Relaxed structures from a DFT study of Ni-Al divacancy in Ni5Al3 (Cmmm)

They can include metastable forms and reference structures, such as a clean host or a free molecule. Learned potentials proposed many of the starting structures, and made any amorphous part.

A periodic cell (Al47Ni79), relaxed in r2SCAN:
126
Lattice="-6.5772 7.4016 -7.4559 -6.5772 -7.4016 7.4559 6.5772 7.4016 7.4559" pbc="T T T"
Al -6.538 5.727 -5.575
Al -6.535 3.7 -3.71
Ni -8.221 5.517 -3.709
Ni -4.853 5.523 -3.704
Ni -6.547 7.346 -3.711
Al -3.313 7.454 -3.741
Al -9.916 2.106 -1.857
Ni -8.049 3.707 -1.851
Ni -4.976 3.689 -1.868
Al -3.115 5.287 -1.871
Ni -4.746 7.396 -1.864
Ni -1.825 7.474 -1.897
Al -3.327 9.499 -1.882
Al -3.149 2.018 -1.827
Al -6.525 5.728 -1.848
Ni -6.592 0.048 -0.001
Al -9.904 0.057 -0.001
Ni -1.622 1.637 -0.001
Ni -4.844 1.848 0
Ni -8.229 1.905 -0.001
Al -6.497 3.692 -0.001
Ni -3.115 3.674 -0.001
Al -0.41 3.684 0
Ni -8.209 5.503 -0.001
Ni -4.812 5.513 -0.001
Ni -1.642 5.72 -0.001
Ni -6.545 7.352 -0.001
Al -3.295 7.449 -0.001
Ni -1.658 9.291 0
Ni -1.615 12.929 0
Ni -4.796 0.005 1.848
Ni -8.402 0.075 1.836
Al -6.545 1.672 1.845
Al -3.148 2.018 1.826
Ni -8.049 3.707 1.85
Ni 1.368 3.705 1.814
Al -6.524 5.728 1.847
Al -6.599 -1.622 1.854
Ni -1.769 -0.077 1.885
Ni -11.351 0.01 1.865
Al -0.049 1.611 1.86
Al -9.915 2.106 1.856
Ni -4.976 3.689 1.867
Al -3.115 5.287 1.87
Al -0.064 5.792 1.868
Ni -4.746 7.396 1.863
Ni -1.825 7.474 1.896
Al 0.015 9.067 1.882
Al -3.327 9.499 1.881
Ni -1.485 11.11 1.878
Ni 1.513 11.091 1.863
Al -0.217 3.699 3.61
Ni -3.32 -3.676 3.728
Ni -5.012 -1.879 3.744
Ni -8.226 -1.748 3.668
Al -3.315 -0.059 3.718
Ni -6.571 0.051 3.704
Ni -8.227 1.895 3.704
Ni -4.867 1.861 3.706
Ni 1.569 1.89 3.704
Al -6.535 3.7 3.709
Ni -3.185 3.675 3.723
Ni 3.257 3.725 3.727
Ni -8.221 5.517 3.708
Ni -4.854 5.523 3.703
Ni 1.565 5.523 3.711
Ni -6.547 7.346 3.71
Al 3.262 7.343 3.737
Al -3.314 7.454 3.74
Ni 1.711 9.262 3.748
Al -6.794 -3.703 3.845
Ni -1.64 1.731 3.78
Ni -1.649 5.653 3.787
Ni 0.006 7.453 3.751
Ni -1.65 9.297 3.751
Ni 1.409 3.709 5.528
Ni -5.21 -3.696 5.641
Al -3.34 -2.092 5.605
Al -6.641 -1.609 5.586
Ni -1.813 -0.08 5.615
Ni -4.785 -0.012 5.586
Al -0.004 1.617 5.596
Al -6.562 1.666 5.573
Al -3.268 2.023 5.6
Ni -8.062 3.708 5.577
Ni -5.064 3.689 5.592
Ni -1.477 3.69 5.604
Al -3.271 5.355 5.597
Al 3.254 5.378 5.647
Al -6.538 5.727 5.574
Al -0.022 5.78 5.6
Ni 4.808 7.325 5.57
Ni -4.774 7.411 5.59
Ni 1.781 7.406 5.607
Ni -1.824 7.477 5.619
Al 0.032 9.074 5.61
Ni -5.041 -5.496 7.455
Ni -3.326 -3.691 7.455
Ni -5.065 -1.901 7.456
Al -3.326 -0.061 7.455
Ni -6.576 0.063 7.455
Ni -1.633 1.801 7.455
Ni -4.91 1.855 7.455
Ni 1.622 1.857 7.455
Al -6.565 3.703 7.455
Ni -3.257 3.685 7.455
Al 0.003 3.704 7.455
Ni 3.245 3.713 7.455
Ni -4.889 5.53 7.455
Ni -1.654 5.584 7.455
Ni 1.58 5.563 7.455
Ni -6.525 7.333 7.455
Ni 3.284 7.328 7.455
Al -3.34 -2.092 9.306
Ni -1.813 -0.081 9.296
Ni -4.784 -0.012 9.324
Al -0.004 1.616 9.315
Al -3.268 2.023 9.311
Ni -1.477 3.69 9.307
Al -3.271 5.355 9.314
Al 3.253 5.378 9.264
Ni 1.409 3.709 9.383
Ni -1.64 1.731 11.131
Ni 1.569 1.89 11.207
Ni -3.185 3.675 11.188
Al -0.049 1.611 13.051

A periodic cell (Al47Ni79), relaxed in r2SCAN:
126
Lattice="-6.5772 7.4016 -7.4559 -6.5772 -7.4016 7.4559 6.5772 7.4016 7.4559" pbc="T T T"
Al -6.572 5.759 -5.583
Al -6.542 3.702 -3.715
Ni -8.227 5.529 -3.717
Ni -4.884 5.541 -3.716
Ni -6.575 7.379 -3.727
Al -9.889 2.073 -1.869
Al -3.152 2.097 -1.852
Ni -8.044 3.696 -1.86
Ni -4.996 3.705 -1.874
Al -3.128 5.277 -1.865
Al -6.556 5.748 -1.866
Ni -4.747 7.387 -1.863
Ni -1.817 7.416 -1.864
Al -3.295 9.466 -1.865
Al -0.235 3.661 -0.113
Al -9.883 0.027 -0.014
Ni -6.574 0.023 -0.009
Ni -1.711 1.716 0.046
Ni -4.841 1.829 -0.02
Ni -8.223 1.873 -0.019
Al -6.511 3.676 -0.016
Ni -3.216 3.688 0.018
Ni -8.212 5.522 -0.019
Ni -4.878 5.537 -0.018
Ni -6.569 7.378 -0.008
Al -3.287 7.42 0.011
Ni 0.003 7.428 0.014
Ni -1.65 9.268 0.015
Al -0.028 11.129 0.004
Ni 0.008 14.775 0.013
Ni -1.642 5.623 0.058
Al -6.567 -1.614 1.843
Ni -1.845 -0.053 1.827
Ni -4.718 -0.006 1.761
Ni -8.394 0.051 1.832
Al -6.532 1.639 1.834
Al -9.892 2.087 1.845
Ni -8.042 3.694 1.84
Ni 1.404 3.689 1.796
Al -6.562 5.744 1.845
Ni -11.341 0.009 1.861
Al -0.034 1.619 1.854
Al -3.283 2.017 1.861
Ni -5.076 3.702 1.879
Ni -1.486 3.696 1.885
Al -3.278 5.358 1.883
Al -0.007 5.766 1.874
Ni -4.772 7.408 1.867
Ni -1.808 7.451 1.901
Al 0.026 9.058 1.882
Al -3.316 9.483 1.886
Ni -1.482 11.104 1.889
Ni 1.487 11.108 1.851
Ni -3.305 -3.703 3.74
Ni -4.991 -1.882 3.74
Ni -8.21 -1.77 3.666
Al -9.867 0.019 3.721
Ni -6.559 0.028 3.706
Al -3.319 -0.03 3.696
Ni -1.65 1.829 3.732
Ni 1.627 1.848 3.715
Ni -8.219 1.861 3.709
Ni -4.92 1.859 3.727
Al -6.578 3.702 3.724
Ni -3.276 3.702 3.732
Al -0.001 3.698 3.725
Ni 3.271 3.697 3.72
Ni -4.932 5.549 3.735
Ni 1.643 5.543 3.728
Ni -1.631 5.574 3.744
Ni -6.593 7.37 3.715
Al -3.308 7.428 3.736
Ni 0.035 7.423 3.741
Ni -1.63 9.27 3.749
Ni 1.706 9.27 3.748
Al -6.772 -3.707 3.838
Al 3.279 7.379 3.763
Ni -5.164 -3.712 5.6
Al -3.316 -2.075 5.588
Al -6.618 -1.616 5.592
Ni -4.777 0.001 5.58
Ni -1.821 -0.022 5.576
Al 0.006 1.626 5.59
Al -6.583 1.65 5.591
Al -3.285 2.055 5.59
Ni -8.069 3.702 5.584
Ni -5.104 3.708 5.597
Ni -1.465 3.706 5.598
Ni 1.478 3.699 5.582
Al -3.283 5.346 5.588
Al 3.281 5.362 5.627
Al -6.61 5.77 5.601
Al 0.034 5.791 5.602
Ni -4.782 7.397 5.588
Ni -1.808 7.422 5.586
Al 0.047 9.04 5.6
Ni 1.882 7.42 5.698
Ni 4.712 7.385 5.681
Ni -4.984 -5.53 7.436
Ni -3.305 -3.698 7.438
Ni -5.005 -1.884 7.438
Al -3.309 -0.03 7.443
Ni -1.634 1.835 7.444
Ni -1.647 5.57 7.444
Ni -4.933 1.86 7.452
Ni 1.635 1.851 7.462
Ni -3.276 3.696 7.45
Al 0.031 3.724 7.458
Ni 3.269 3.709 7.468
Ni -4.917 5.547 7.452
Ni 1.667 5.581 7.461
Ni 4.893 5.571 7.474
Al -3.318 -2.09 9.299
Ni -1.83 -0.054 9.299
Ni -4.756 -0.009 9.327
Al -0.018 1.631 9.312
Al -3.278 2.045 9.302
Ni -1.467 3.706 9.301
Al 3.26 5.344 9.31
Al -3.277 5.356 9.303
Ni 1.421 3.698 9.389
Ni -1.655 1.769 11.134
Ni -1.663 -1.867 11.176
Ni 1.573 1.87 11.206
Ni -3.21 3.704 11.163
Al -0.065 1.585 13.056

A periodic cell (Al47Ni79), relaxed in r2SCAN:
126
Lattice="-6.5772 7.4016 -7.4559 -6.5772 -7.4016 7.4559 6.5772 7.4016 7.4559" pbc="T T T"
Al -6.518 5.723 -5.563
Ni -8.22 5.522 -3.725
Ni -4.854 5.521 -3.696
Ni -6.545 7.373 -3.723
Al -3.284 7.421 -3.722
Al -9.909 2.085 -1.89
Ni -8.06 3.693 -1.884
Ni -4.976 3.685 -1.867
Al -6.551 5.738 -1.873
Ni -4.745 7.381 -1.856
Al -3.168 2.025 -1.792
Al -3.107 5.259 -1.849
Ni -1.825 7.42 -1.844
Al -3.305 9.469 -1.847
Al -0.219 3.69 -0.116
Al -9.898 0.033 -0.026
Ni -6.6 0.03 -0.021
Ni -1.611 1.737 0.042
Ni -4.911 1.84 -0.009
Ni -8.239 1.878 -0.032
Al -6.539 3.688 -0.027
Ni -3.21 3.682 0.024
Ni -8.221 5.508 -0.048
Ni -4.881 5.528 -0.019
Ni -6.571 7.372 -0.012
Al -3.307 7.422 0.026
Ni 0.018 7.435 0.021
Ni -1.653 9.267 0.024
Al 0.008 11.098 0.017
Ni -3.302 -0.038 0.055
Ni -1.638 5.638 0.078
Ni -1.612 12.928 0.051
Al -6.613 -1.626 1.844
Ni -8.416 0.051 1.825
Al -6.589 1.66 1.843
Al -3.272 1.966 1.815
Ni -8.057 3.705 1.843
Ni 1.419 3.708 1.8
Al -6.568 5.738 1.845
Ni -1.742 -0.058 1.892
Ni -11.323 0.006 1.87
Ni -4.843 -0.002 1.865
Al 0.006 1.638 1.872
Al -9.893 2.095 1.851
Ni -5.08 3.689 1.866
Ni -1.482 3.696 1.883
Al -3.293 5.358 1.878
Al 0.017 5.785 1.883
Ni -4.816 7.427 1.873
Ni -1.809 7.454 1.897
Al 0.036 9.047 1.886
Al -3.332 9.489 1.883
Ni -1.484 11.098 1.893
Ni 1.533 11.072 1.865
Ni -5.008 -1.873 3.728
Ni -8.239 -1.784 3.672
Ni -6.605 0.027 3.714
Al -3.306 -0.034 3.702
Ni -4.928 1.846 3.716
Ni -1.639 1.828 3.725
Ni -8.239 1.873 3.726
Ni 1.643 1.855 3.728
Al -6.578 3.697 3.725
Ni -3.286 3.682 3.706
Al 0.02 3.716 3.722
Ni 3.27 3.719 3.74
Ni -8.229 5.527 3.73
Ni -4.944 5.555 3.722
Ni -1.647 5.57 3.723
Ni 1.678 5.587 3.739
Al -3.321 7.436 3.719
Ni 0.015 7.43 3.735
Ni 1.745 9.244 3.749
Ni -1.646 9.279 3.733
Al 0.055 11.088 3.741
Al -6.832 -3.729 3.811
Ni -5.198 -3.708 5.565
Al -3.33 -2.084 5.572
Al -6.633 -1.617 5.585
Ni -4.787 -0.003 5.567
Ni -1.813 -0.028 5.573
Al -6.583 1.649 5.597
Al 0.01 1.626 5.583
Al -3.285 2.047 5.576
Ni -8.069 3.7 5.605
Ni -5.094 3.695 5.59
Ni -1.478 3.7 5.571
Ni 1.483 3.716 5.59
Al -3.289 5.342 5.567
Al -6.582 5.745 5.6
Al 0.005 5.789 5.578
Ni -4.784 7.395 5.572
Ni -1.828 7.434 5.569
Ni 1.828 7.422 5.589
Al 0.024 9.051 5.583
Al 3.292 5.401 5.674
Ni 4.796 7.359 5.695
Ni -4.984 -5.521 7.439
Ni -3.318 -3.699 7.428
Ni -5.007 -1.883 7.429
Al -3.325 -0.037 7.425
Ni -1.638 1.827 7.436
Ni -3.265 3.695 7.441
Al -0.001 3.713 7.437
Ni -4.905 5.53 7.449
Ni -1.659 5.59 7.411
Ni -4.906 1.855 7.459
Ni 1.609 1.854 7.473
Ni 3.258 3.707 7.477
Ni 1.594 5.569 7.457
Ni -6.524 7.356 7.485
Ni -1.828 -0.087 9.239
Al -3.316 -2.083 9.302
Al -0.103 1.643 9.348
Al -3.196 2.039 9.331
Ni -1.478 3.754 9.263
Al -3.282 5.356 9.302
Al 3.246 5.382 9.273
Ni -4.704 0.01 9.362
Ni 1.388 3.699 9.378
Ni -0.082 0.006 11.181
Al -3.129 0.052 11.215
Ni 1.535 1.882 11.188
Ni -3.164 3.654 11.185
Ni 3.255 3.715 11.168
Al -0.032 1.581 13.062

A periodic cell (Al47Ni79), relaxed in r2SCAN:
126
Lattice="-6.5772 7.4016 -7.4559 -6.5772 -7.4016 7.4559 6.5772 7.4016 7.4559" pbc="T T T"
Al -6.587 5.782 -5.6
Al -6.613 3.734 -3.76
Ni -4.926 5.59 -3.765
Ni -4.922 9.242 -3.753
Ni -3.284 3.707 -3.713
Ni -5.104 3.773 -1.952
Al -9.83 2.069 -1.854
Al -3.278 5.362 -1.881
Al -6.601 5.788 -1.893
Ni -4.765 7.412 -1.884
Ni -1.801 7.404 -1.852
Al -3.271 9.459 -1.877
Ni -8.001 3.698 -1.839
Al -3.45 1.957 -1.7
Ni -13.138 0.011 0.014
Al -9.808 0.016 0.011
Ni -11.492 1.842 0.013
Ni -1.693 1.817 0.012
Ni -8.133 1.863 0.008
Ni -9.84 3.683 0.005
Al -6.424 3.655 -0.005
Ni -3.37 3.693 -0.007
Al -0.032 3.668 0.009
Ni -8.192 5.529 -0.005
Ni -1.663 5.537 0.003
Ni -4.936 5.579 -0.013
Al -3.292 7.412 -0.003
Ni 0.001 7.396 0.005
Ni -1.641 9.26 0.003
Al -0.017 11.139 0.016
Ni -3.506 0.038 0.098
Al -3.411 1.976 1.731
Ni -1.829 0.009 1.849
Al -6.419 1.58 1.844
Ni -7.984 3.684 1.835
Ni -1.558 3.672 1.845
Al -6.407 -1.56 1.865
Ni -11.323 0.016 1.853
Ni -8.286 0.005 1.867
Al -0.017 1.634 1.856
Al -9.817 2.062 1.863
Ni -5.103 3.728 1.935
Ni 1.492 3.676 1.853
Al -3.317 5.359 1.863
Al -0.007 5.74 1.854
Al -6.573 5.771 1.87
Ni -4.777 7.419 1.87
Ni -1.812 7.401 1.86
Al 0.003 9.052 1.863
Al -3.295 9.463 1.862
Ni -1.527 11.132 1.852
Ni 1.491 11.12 1.864
Al -3.481 -0.001 3.606
Ni -8.177 -1.842 3.717
Ni -1.716 -1.814 3.688
Al -9.828 0.009 3.713
Ni -0.015 0.01 3.703
Ni -8.164 1.839 3.72
Ni -1.739 1.82 3.683
Ni -9.833 3.689 3.725
Ni -3.299 3.712 3.722
Al -0.043 3.663 3.691
Ni -1.654 5.548 3.706
Ni 1.645 5.502 3.691
Al -3.283 7.413 3.733
Ni 0.008 7.389 3.71
Ni -1.625 9.252 3.724
Ni 1.654 9.264 3.728
Ni -3.275 11.094 3.725
Al -6.599 -3.721 3.754
Ni -4.926 -1.933 3.789
Ni -6.514 -0.004 3.755
Ni -4.931 1.92 3.75
Al -6.596 3.728 3.757
Ni -4.936 5.583 3.767
Al 3.278 7.395 3.752
Ni -1.873 -0.001 5.522
Ni 1.468 3.655 5.54
Al -0.032 5.716 5.549
Ni -8.121 -3.748 5.612
Ni -5.096 -3.742 5.628
Al -3.273 -2.082 5.602
Al -6.584 -1.668 5.612
Ni -4.762 -0.011 5.601
Al -0.033 1.621 5.559
Al -6.56 1.656 5.611
Al -3.309 2.06 5.595
Ni -8.063 3.718 5.61
Ni -5.098 3.747 5.625
Ni -1.487 3.681 5.58
Al -3.257 5.356 5.604
Al 3.281 5.373 5.628
Al -6.597 5.795 5.62
Ni 1.752 7.312 5.555
Ni -4.746 7.415 5.615
Ni -1.782 7.421 5.579
Al 0.074 9.054 5.595
Ni 4.726 7.417 5.672
Ni -0.02 0.007 7.446
Ni -1.652 1.85 7.448
Ni 1.633 1.847 7.446
Al 0.003 3.686 7.447
Ni 3.27 3.7 7.444
Ni 1.588 5.506 7.367
Ni 0.065 7.413 7.422
Ni -4.933 -1.874 7.462
Al -3.272 -0.015 7.452
Ni -4.93 1.861 7.47
Ni -3.273 3.715 7.462
Ni -4.911 5.576 7.469
Ni -1.595 5.562 7.477
Ni 4.9 5.601 7.474
Al 3.201 5.427 9.229
Al -3.259 -2.084 9.315
Ni -4.758 -0.009 9.317
Ni -1.824 -0.005 9.333
Al -0.024 1.643 9.336
Al -3.275 2.067 9.323
Ni -1.46 3.716 9.326
Ni 1.471 3.699 9.332
Al -3.261 5.352 9.326
Ni -1.653 -1.839 11.2
Ni -0.022 0.013 11.207
Ni -1.695 1.846 11.229
Ni 1.643 1.851 11.2
Al -0.015 1.623 13.07

A periodic cell (Al47Ni79), relaxed in r2SCAN:
126
Lattice="-6.5772 7.4016 -7.4559 -6.5772 -7.4016 7.4559 6.5772 7.4016 7.4559" pbc="T T T"
Al -6.532 5.726 -5.569
Al -6.534 3.69 -3.698
Ni -8.216 5.512 -3.699
Ni -4.87 5.524 -3.695
Ni -6.555 7.372 -3.72
Al -3.308 7.427 -3.738
Al -9.909 2.083 -1.868
Ni -8.062 3.695 -1.856
Ni -4.963 3.675 -1.856
Al -3.112 5.273 -1.862
Al -6.55 5.739 -1.861
Ni -4.748 7.386 -1.858
Ni -1.823 7.426 -1.869
Al -3.306 9.473 -1.864
Al -3.122 1.992 -1.736
Al -0.253 3.675 -0.091
Al -9.898 0.037 -0.006
Ni -6.608 0.025 -0.006
Ni -3.187 0.03 0.005
Ni -0.037 0 0.005
Ni -4.887 1.834 -0.01
Ni -8.234 1.88 -0.016
Al -6.524 3.686 -0.015
Ni -3.187 3.688 0.02
Ni -8.217 5.519 -0.016
Ni -4.872 5.532 -0.024
Ni -6.567 7.378 -0.007
Al -3.286 7.427 0.007
Ni -0.004 7.431 0.011
Ni -1.647 9.274 0.009
Ni -1.606 12.943 0.013
Ni -1.65 5.625 0.063
Al -3.149 1.942 1.715
Al -6.592 -1.624 1.849
Ni -4.791 0.007 1.831
Ni -8.41 0.052 1.833
Al -0.078 1.644 1.829
Al -6.57 1.653 1.842
Al -9.908 2.096 1.848
Ni -8.059 3.696 1.838
Ni 1.383 3.695 1.801
Al -6.543 5.728 1.836
Ni -1.752 -0.102 1.912
Ni -11.368 0.026 1.858
Ni -5.031 3.662 1.857
Ni -1.482 3.749 1.91
Al -3.282 5.37 1.883
Al -0.008 5.782 1.882
Ni -4.769 7.412 1.859
Ni -1.816 7.458 1.901
Al 0.023 9.055 1.89
Al -3.315 9.492 1.878
Ni -1.476 11.105 1.888
Ni 1.501 11.089 1.868
Ni -3.316 -3.686 3.729
Ni -5 -1.874 3.738
Ni -8.225 -1.762 3.666
Ni -6.575 0.036 3.703
Al -3.31 -0.034 3.706
Ni -4.888 1.849 3.694
Ni -1.646 1.823 3.714
Ni -8.238 1.868 3.712
Ni 1.616 1.857 3.716
Al -6.561 3.687 3.705
Ni -3.263 3.681 3.706
Al -0.005 3.705 3.738
Ni 3.259 3.713 3.731
Ni -8.226 5.514 3.694
Ni -4.916 5.531 3.72
Ni 1.633 5.551 3.738
Ni -6.566 7.355 3.701
Al -3.318 7.435 3.736
Ni 0.015 7.431 3.748
Al 3.276 7.365 3.741
Ni -1.649 9.279 3.748
Al -6.79 -3.703 3.845
Ni -1.646 5.591 3.755
Ni 1.717 9.258 3.761
Ni -5.194 -3.705 5.608
Al -3.327 -2.08 5.589
Al -6.628 -1.608 5.591
Ni -4.776 -0.002 5.58
Ni -1.813 -0.026 5.579
Al -6.572 1.648 5.577
Al 0.005 1.628 5.59
Al -3.281 2.046 5.585
Ni -8.061 3.696 5.579
Ni -5.089 3.691 5.582
Ni -1.477 3.699 5.599
Ni 1.477 3.716 5.594
Al -3.287 5.338 5.585
Al -6.569 5.733 5.583
Al -0.005 5.782 5.604
Ni 4.813 7.34 5.556
Ni -4.779 7.391 5.591
Ni -1.829 7.433 5.596
Ni 1.803 7.415 5.627
Al 0.018 9.054 5.599
Al 3.293 5.391 5.657
Ni -5.029 -5.514 7.441
Ni -3.319 -3.701 7.441
Ni -5.005 -1.876 7.438
Al -3.303 -0.033 7.443
Ni -1.638 1.833 7.445
Ni -4.923 1.848 7.454
Ni 1.628 1.856 7.465
Al -6.572 3.698 7.459
Ni -3.284 3.694 7.454
Al 0.015 3.721 7.461
Ni 3.273 3.712 7.466
Ni -4.926 5.553 7.453
Ni -1.665 5.568 7.452
Ni 1.631 5.593 7.46
Al -3.334 -2.094 9.3
Ni -1.819 -0.061 9.297
Ni -4.76 -0.007 9.321
Al -0.026 1.635 9.319
Al -3.267 2.036 9.312
Ni -1.479 3.7 9.309
Al -3.291 5.35 9.317
Al 3.266 5.376 9.275
Ni 1.42 3.711 9.383
Ni -1.654 1.754 11.174
Ni 1.582 1.88 11.188
Ni -3.193 3.672 11.203
Al -0.023 1.578 13.035

A periodic cell (Al47Ni79), relaxed in r2SCAN:
126
Lattice="-6.5772 7.4016 -7.4559 -6.5772 -7.4016 7.4559 6.5772 7.4016 7.4559" pbc="T T T"
Ni -6.567 7.401 -7.443
Al -6.591 5.773 -5.596
Al -6.598 3.72 -3.742
Ni -4.93 5.563 -3.741
Ni -4.93 9.239 -3.741
Al -9.853 2.058 -1.859
Ni -8.047 3.703 -1.865
Ni -5.096 3.729 -1.901
Al -3.274 5.346 -1.872
Al -6.599 5.773 -1.882
Ni -4.765 7.401 -1.871
Al -3.274 9.457 -1.872
Al -3.295 2.029 -1.833
Ni -1.804 7.401 -1.848
Al -9.837 0 0.008
Ni -11.497 1.837 0.012
Ni -8.198 1.849 0.01
Ni -4.944 1.844 -0.049
Ni -1.684 1.811 0.015
Ni -9.857 3.694 0.005
Al -6.547 3.681 -0.008
Ni -3.299 3.686 -0.008
Al -0.028 3.667 0.012
Ni -8.215 5.544 -0.004
Ni -1.647 5.545 0.005
Ni -4.939 5.551 -0.011
Al -3.294 7.401 0
Ni -1.647 9.257 0.005
Al -0.028 11.135 0.012
Ni -1.834 -0.001 1.802
Al -3.328 2.008 1.808
Al -6.439 -1.553 1.859
Ni -11.332 0 1.868
Ni -8.327 0 1.872
Al -6.44 1.553 1.859
Al -0.015 1.628 1.86
Al -9.846 2.054 1.868
Ni -8.032 3.683 1.858
Ni -5.095 3.679 1.869
Ni -1.51 3.692 1.866
Ni 1.482 3.686 1.863
Al -3.304 5.341 1.858
Al -6.583 5.756 1.863
Al 0.005 5.753 1.865
Ni -4.781 7.401 1.858
Ni -1.808 7.401 1.86
Al 0.004 9.049 1.865
Al -3.304 9.462 1.858
Ni -1.51 11.11 1.866
Ni 1.482 11.116 1.863
Al -3.428 0 3.617
Ni -9.85 -3.69 3.73
Ni -8.179 -1.838 3.716
Ni -1.703 -1.825 3.697
Al -9.842 0 3.728
Ni -0.01 0 3.72
Ni -8.18 1.838 3.716
Ni -1.703 1.824 3.697
Ni -9.85 3.689 3.729
Al -6.58 3.708 3.733
Ni -3.29 3.711 3.728
Al -0.021 3.68 3.714
Ni 1.655 5.535 3.726
Ni -4.942 5.553 3.734
Ni -1.643 5.554 3.719
Al -3.299 7.401 3.715
Ni 0.018 7.401 3.721
Ni -1.643 9.249 3.719
Ni 1.655 9.268 3.725
Ni -3.29 11.092 3.728
Ni -4.924 -1.905 3.767
Ni -6.529 0 3.76
Ni -4.923 1.904 3.767
Al 3.284 7.401 3.774
Ni -1.859 0 5.537
Ni -8.059 -3.71 5.592
Ni -5.108 -3.738 5.621
Al -3.293 -2.068 5.598
Al -6.569 -1.655 5.61
Ni -4.757 0 5.588
Al -0.022 1.628 5.573
Al -6.569 1.655 5.61
Al -3.293 2.067 5.598
Ni -8.059 3.709 5.592
Ni -5.108 3.737 5.621
Ni -1.47 3.698 5.591
Ni 1.481 3.672 5.554
Al -3.275 5.343 5.597
Al 3.284 5.371 5.622
Al -6.599 5.788 5.61
Al 0.006 5.764 5.572
Ni -4.754 7.401 5.597
Ni -1.823 7.401 5.567
Al 0.007 9.038 5.572
Ni 1.827 7.401 5.667
Ni 4.712 7.401 5.701
Ni -0.015 0 7.447
Ni 1.638 1.85 7.445
Al 0.03 3.72 7.448
Ni 3.279 3.715 7.448
Ni 1.634 5.557 7.406
Ni -0.014 7.401 7.421
Ni -4.934 -1.863 7.465
Ni -6.57 0 7.461
Al -3.279 0 7.454
Ni -4.934 1.862 7.465
Ni -1.637 1.857 7.452
Ni -3.28 3.707 7.461
Ni -4.919 5.564 7.468
Ni -1.621 5.552 7.466
Ni 4.893 5.59 7.471
Al -3.275 -2.07 9.323
Ni -4.751 0 9.331
Ni -1.823 0 9.335
Al -0.006 1.645 9.319
Al -3.275 2.069 9.323
Ni -1.455 3.718 9.314
Ni 1.482 3.721 9.325
Al -3.269 5.347 9.325
Al 3.248 5.393 9.264
Ni -1.653 -1.849 11.196
Ni -0.018 0 11.191
Ni -1.654 1.848 11.196
Ni 1.635 1.848 11.19
Al -0.003 3.692 11.189
Al -0.022 1.613 13.066

A periodic cell (Al47Ni79), relaxed in r2SCAN:
126
Lattice="-6.5772 7.4016 -7.4559 -6.5772 -7.4016 7.4559 6.5772 7.4016 7.4559" pbc="T T T"
Al -6.599 5.788 -5.611
Ni -4.942 5.582 -3.758
Ni -3.298 3.708 -3.715
Al -9.847 2.071 -1.861
Ni -5.1 3.751 -1.918
Al -3.295 5.362 -1.871
Al -6.584 5.778 -1.875
Ni -4.771 7.416 -1.87
Ni -1.8 7.404 -1.868
Al -3.282 9.461 -1.869
Ni -8.006 3.69 -1.843
Al -3.38 2.007 -1.737
Al -9.844 0.016 -0.002
Ni -1.672 1.843 -0.002
Ni -8.172 1.867 -0.002
Ni -9.852 3.698 -0.002
Al -6.464 3.682 -0.002
Ni -3.343 3.7 -0.002
Al -0.024 3.686 -0.002
Ni -8.204 5.54 -0.002
Ni -1.65 5.55 -0.002
Ni -4.928 5.577 -0.002
Al -3.283 7.413 -0.002
Ni -1.629 9.251 -0.002
Al -0.007 11.122 -0.001
Ni -1.876 0.012 1.74
Al -3.379 2.008 1.735
Ni -4.742 -0.061 1.773
Al -6.502 1.627 1.823
Ni -8.006 3.69 1.839
Al -6.57 -1.649 1.859
Ni -11.335 0.014 1.854
Ni -8.37 0.011 1.866
Al -0.024 1.626 1.85
Al -9.847 2.071 1.858
Ni -1.523 3.686 1.853
Ni 1.477 3.688 1.853
Ni -5.1 3.751 1.914
Al -3.295 5.361 1.868
Al -6.584 5.778 1.872
Al 0.003 5.754 1.862
Ni -4.771 7.416 1.867
Ni -1.8 7.403 1.865
Al 0.02 9.037 1.869
Al -3.282 9.461 1.866
Ni -1.478 11.098 1.861
Ni 1.476 11.111 1.861
Al -6.596 -3.711 3.743
Ni -4.923 -1.88 3.734
Ni -8.216 -1.847 3.727
Ni -1.653 -1.849 3.708
Al -9.86 0.01 3.722
Ni -6.549 -0.009 3.713
Al -3.296 -0.006 3.663
Ni -0.027 0.012 3.709
Ni -8.194 1.843 3.716
Ni -4.916 1.851 3.69
Ni -1.689 1.853 3.689
Ni 1.64 1.85 3.714
Ni -9.848 3.691 3.727
Al -6.583 3.707 3.739
Ni -3.298 3.708 3.712
Al -0.018 3.69 3.71
Ni 1.654 5.522 3.719
Ni -1.639 5.554 3.725
Al -3.282 7.412 3.731
Ni 0.028 7.392 3.739
Ni -1.617 9.244 3.737
Ni -3.271 11.093 3.726
Al -0.006 11.109 3.714
Ni -4.942 5.582 3.755
Al 3.281 7.395 3.789
Ni 1.661 9.253 3.762
Ni -8.101 -3.716 5.599
Ni -5.101 -3.713 5.6
Al -3.272 -2.077 5.588
Al -6.574 -1.648 5.59
Ni -4.745 -0.01 5.571
Ni -1.836 0 5.564
Al -6.557 1.635 5.583
Al -0.022 1.639 5.575
Al -3.295 2.059 5.58
Ni -8.055 3.696 5.592
Ni -5.101 3.709 5.592
Ni -1.478 3.7 5.587
Ni 1.476 3.688 5.572
Al -3.283 5.345 5.586
Al 3.29 5.353 5.631
Al -6.6 5.788 5.608
Al 0.007 5.753 5.594
Ni -4.758 7.415 5.599
Ni -1.793 7.413 5.587
Al 0.076 9.028 5.63
Ni 1.836 7.34 5.68
Ni 4.701 7.414 5.713
Ni -6.569 -7.393 7.454
Ni -4.927 -5.545 7.454
Ni -4.931 -1.862 7.454
Ni -6.564 -0.005 7.454
Al -3.283 -0.009 7.454
Ni -0.016 0.008 7.454
Ni -4.933 1.848 7.454
Ni 1.636 1.85 7.454
Ni -1.649 1.853 7.454
Ni -3.292 3.695 7.454
Al 0.015 3.707 7.454
Ni 3.285 3.699 7.455
Ni -1.657 5.545 7.455
Ni -4.917 5.561 7.454
Ni 1.65 5.555 7.454
Ni 4.913 5.569 7.455
Ni -0.001 7.391 7.455
Al -3.272 -2.077 9.321
Ni -4.745 -0.01 9.337
Ni -1.836 0 9.345
Al -0.022 1.639 9.334
Al -3.295 2.059 9.329
Ni -1.478 3.7 9.321
Ni 1.476 3.687 9.336
Al -3.284 5.345 9.323
Al 3.289 5.354 9.278
Ni -1.653 -1.849 11.2
Ni -0.027 0.012 11.2
Ni -1.689 1.853 11.22
Ni 1.64 1.85 11.195
Al -0.024 1.626 13.059
